Relaxed surfaces of HfNb2Mo (F-43m)

Miller indices refer to the conventional cell with roughly a = 6.6 Å. A slab's termination, or an adsorbate's site, needn't be the most stable one. Unless it was free, the lattice is the bulk crystal's, which may come from another functional.

A (110) slab (4 Hf, 4 Mo and 8 Nb atoms), relaxed in RPBE:
16
Lattice="4.7187 0 0 0 6.6733 0 0 0 22.0781" pbc="T T F"
Hf 0 0.007 7.454
Nb 2.359 4.973 7.512
Mo 2.359 1.669 7.748
Nb 0 3.362 7.706
Nb 0 1.676 9.808
Mo 0 4.997 9.802
Nb 2.359 6.653 9.822
Hf 2.359 3.357 9.919
Hf 0 0.02 12.16
Mo 2.359 1.66 12.276
Nb 0 3.316 12.256
Nb 2.359 5.013 12.27
Mo 0 5.006 14.33
Nb 2.359 0.025 14.372
Nb 0 1.636 14.566
Hf 2.359 3.343 14.624

A (110) slab with O added as an adsorbate (8 Hf, 8 Mo, 16 Nb and 1 O atoms), relaxed in RPBE with the first 16 atoms held:
33
Lattice="4.7187 6.6733 0 -4.7187 6.6733 0 0 0 22.0781" pbc="T T F"
Hf 0 0.007 6.204
Hf 0 6.68 6.204
Nb -2.359 4.973 6.262
Nb 2.359 4.973 6.262
Nb 0 3.362 6.456
Mo -2.359 8.343 6.498
Mo 2.359 8.343 6.498
Nb 0 10.035 6.456
Nb 0 1.676 8.558
Mo 0 4.997 8.552
Nb -2.359 6.653 8.572
Nb 2.359 6.653 8.572
Nb 0 8.349 8.558
Mo 0 11.67 8.552
Hf -2.359 3.357 8.669
Hf 2.359 3.357 8.669
Hf 0 0.045 10.901
Hf -0.005 6.68 10.903
Nb -0.01 3.304 11.039
Nb -2.368 5.014 11
Nb 2.36 5.011 11.01
Mo -2.349 8.339 11.028
Nb 0.001 10.004 10.998
Mo 2.354 8.342 11.055
Mo -0.022 11.787 13.044
Mo -0.012 5.017 13.077
Nb 2.279 6.603 13.162
Nb -2.329 6.777 13.204
Nb 0.087 8.311 13.256
Nb -0.188 1.576 13.422
Hf -2.424 3.446 13.373
Hf -2.379 9.953 13.441
O -3.145 8.33 14.449

A (110) slab with O added as an adsorbate (8 Hf, 8 Mo, 16 Nb and 1 O atoms), relaxed in RPBE with the first 16 atoms held:
33
Lattice="4.7187 6.6733 0 -4.7187 6.6733 0 0 0 22.0781" pbc="T T F"
Hf 0 0.007 6.204
Hf 0 6.68 6.204
Nb -2.359 4.973 6.262
Nb 2.359 4.973 6.262
Nb 0 3.362 6.456
Mo -2.359 8.343 6.498
Mo 2.359 8.343 6.498
Nb 0 10.035 6.456
Nb 0 1.676 8.558
Mo 0 4.997 8.552
Nb -2.359 6.653 8.572
Nb 2.359 6.653 8.572
Nb 0 8.349 8.558
Mo 0 11.67 8.552
Hf -2.359 3.357 8.669
Hf 2.359 3.357 8.669
Hf 0.006 0.046 10.903
Hf 0.004 6.651 10.891
Nb 0.008 3.33 11.008
Nb -2.365 5.015 11.017
Nb 2.379 4.983 11.045
Mo 2.345 8.325 11.019
Nb 0.015 9.985 11.009
Mo -2.334 8.351 11.056
Nb 2.377 6.629 13.113
Nb -2.333 6.717 13.117
Mo 0.08 11.855 13.104
Mo 0.038 4.886 13.19
Nb 0.094 8.103 13.31
Hf 2.247 10.005 13.334
Nb 0.049 1.763 13.354
Hf -2.067 10.019 13.528
O 0.79 3.343 14.41

A (110) slab with O added as an adsorbate (8 Hf, 8 Mo, 16 Nb and 1 O atoms), relaxed in RPBE with the first 16 atoms held:
33
Lattice="4.7187 6.6733 0 -4.7187 6.6733 0 0 0 22.0781" pbc="T T F"
Hf 0 0.007 6.204
Hf 0 6.68 6.204
Nb -2.359 4.973 6.262
Nb 2.359 4.973 6.262
Nb 0 3.362 6.456
Mo -2.359 8.343 6.498
Mo 2.359 8.343 6.498
Nb 0 10.035 6.456
Nb 0 1.676 8.558
Mo 0 4.997 8.552
Nb -2.359 6.653 8.572
Nb 2.359 6.653 8.572
Nb 0 8.349 8.558
Mo 0 11.67 8.552
Hf -2.359 3.357 8.669
Hf 2.359 3.357 8.669
Hf 0.007 0.032 10.909
Hf -0.007 6.705 10.909
Nb 0.001 3.316 11.008
Nb -2.359 4.975 10.993
Nb 2.359 5.054 11.012
Mo -2.359 8.335 11.003
Nb -0.001 9.989 11.008
Mo 2.359 8.339 11.051
Mo -0.023 5.043 13.044
Mo 0.023 11.717 13.044
Nb -2.359 6.694 13.202
Nb 2.359 6.749 13.173
Nb -0.021 1.633 13.341
Nb 0.021 8.306 13.341
Hf 2.359 3.349 13.387
Hf -2.359 3.35 13.397
O -2.359 8.293 14.469
